Relaxed structures: Fm-3m Ir(111) on P63/mmc Ho(0001)

7 cells of Ir(111) on 4 of Ho(0001), with [3-1-2] along [11-20]; the film is strained by +0.3% and +0.3% in the plane and +0.0% along its normal. The learned potential PET-MAD placed the film on the substrate, for up to three pairs of terminations. DFT then relaxed up to 6 Å on each side of the interface, with the rest of the substrate held and the rest of the film rigid, and the same atoms of each slab alone.

The interface (Ho20Ir42), relaxed in r2SCAN+rVV10:
62
Lattice="7.1894 0 0 -3.5947 6.2262 0 0 0 38.4" pbc="T T F"
Ho 1.798 1.025 6.772
Ho 5.392 1.025 6.772
Ho 0 4.138 6.772
Ho 3.595 4.138 6.772
Ho 0.001 2.072 9.529
Ho 3.595 2.072 9.529
Ho -1.797 5.186 9.529
Ho 1.798 5.186 9.529
Ho 1.797 1.038 12.402
Ho 5.392 1.038 12.402
Ho 0 4.151 12.402
Ho 3.595 4.151 12.402
Ho 1.794 5.182 15.137
Ho 0.001 2.061 15.176
Ho 3.586 2.075 15.175
Ho -1.795 5.185 15.179
Ho 5.372 1.023 18.148
Ho 1.813 1.05 18.17
Ho 0.009 4.097 18.167
Ho 3.538 4.148 18.173
Ir -0.392 2.614 20.431
Ir 4.199 1.836 20.457
Ir 2.146 3.522 20.473
Ir -2.346 4.468 20.491
Ir 0.132 5.42 20.509
Ir 2.76 6.209 20.476
Ir 1.675 0.892 20.707
Ir 4.78 0.318 22.737
Ir 5.276 2.973 22.722
Ir 0.643 3.876 22.729
Ir 3.221 4.735 22.732
Ir 0.115 1.19 22.78
Ir 2.704 2.105 22.781
Ir -1.382 5.633 22.794
Ir 1.68 5.055 24.941
Ir 3.224 0.607 24.957
Ir 5.782 1.501 24.959
Ir 1.164 2.391 24.953
Ir 3.737 3.28 24.956
Ir -0.887 4.16 24.96
Ir -2.946 5.941 24.955
Ir 6.301 0.012 27.173
Ir 1.679 0.902 27.173
Ir 4.247 1.791 27.173
Ir -0.375 2.681 27.173
Ir 2.193 3.57 27.173
Ir -2.429 4.46 27.173
Ir 0.139 5.349 27.173
Ir 4.762 0.31 29.371
Ir 0.141 1.199 29.371
Ir 2.708 2.089 29.371
Ir 5.276 2.978 29.371
Ir 0.654 3.868 29.371
Ir 3.222 4.757 29.371
Ir -1.4 5.647 29.371
Ir 3.222 0.605 31.529
Ir 5.79 1.494 31.529
Ir 1.168 2.384 31.529
Ir 3.736 3.273 31.529
Ir -0.886 4.162 31.529
Ir 1.682 5.052 31.529
Ir -2.94 5.941 31.529

The strained slab of Fm-3m Ir(111) alone (Ir42), relaxed in r2SCAN+rVV10:
42
Lattice="7.1894 0 0 -3.5947 6.2262 0 0 0 24" pbc="T T F"
Ir 6.295 0.002 6.531
Ir 1.673 0.891 6.531
Ir 4.241 1.781 6.531
Ir -0.381 2.67 6.531
Ir 2.187 3.56 6.531
Ir -2.435 4.449 6.531
Ir 0.133 5.338 6.531
Ir 4.752 0.299 8.691
Ir 0.13 1.189 8.691
Ir 2.698 2.078 8.691
Ir 5.266 2.967 8.691
Ir 0.644 3.857 8.691
Ir 3.212 4.746 8.691
Ir -1.41 5.636 8.691
Ir 3.216 0.599 10.893
Ir 5.783 1.488 10.893
Ir 1.161 2.378 10.893
Ir 3.729 3.267 10.893
Ir -0.893 4.157 10.893
Ir 1.675 5.046 10.893
Ir -2.947 5.936 10.893
Ir 6.291 0.002 13.118
Ir 1.669 0.892 13.118
Ir 4.237 1.781 13.118
Ir -0.385 2.671 13.118
Ir 2.183 3.56 13.118
Ir -2.439 4.45 13.118
Ir 0.129 5.339 13.118
Ir 4.753 0.3 15.316
Ir 0.131 1.189 15.316
Ir 2.699 2.079 15.316
Ir 5.266 2.968 15.316
Ir 0.644 3.858 15.316
Ir 3.212 4.747 15.316
Ir -1.41 5.637 15.316
Ir 3.213 0.595 17.474
Ir 5.78 1.484 17.474
Ir 1.158 2.374 17.474
Ir 3.726 3.263 17.474
Ir -0.896 4.153 17.474
Ir 1.672 5.042 17.474
Ir -2.95 5.931 17.474
